Relaxed crystal structures

NaBaSb (P-62m), relaxed in r2SCAN+rVV10:
{"group": "P-62m", "cell": {"a": 8.478, "c": 5.047}, "sites": [["Na", "3f", 0.2405, 0, 0], ["Ba", "3g", 0.5817, 0, 0.5], ["Sb", "2c", "1/3", "2/3", 0], ["Sb", "1b", 0, 0, 0.5]]}

RbZnSb (P-6m2), relaxed in r2SCAN+rVV10:
{"group": "P-6m2", "cell": {"a": 4.519, "c": 5.588}, "sites": [["Rb", "1a", 0, 0, 0], ["Zn", "1d", "1/3", "2/3", 0.5], ["Sb", "1f", "2/3", "1/3", 0.5]]}
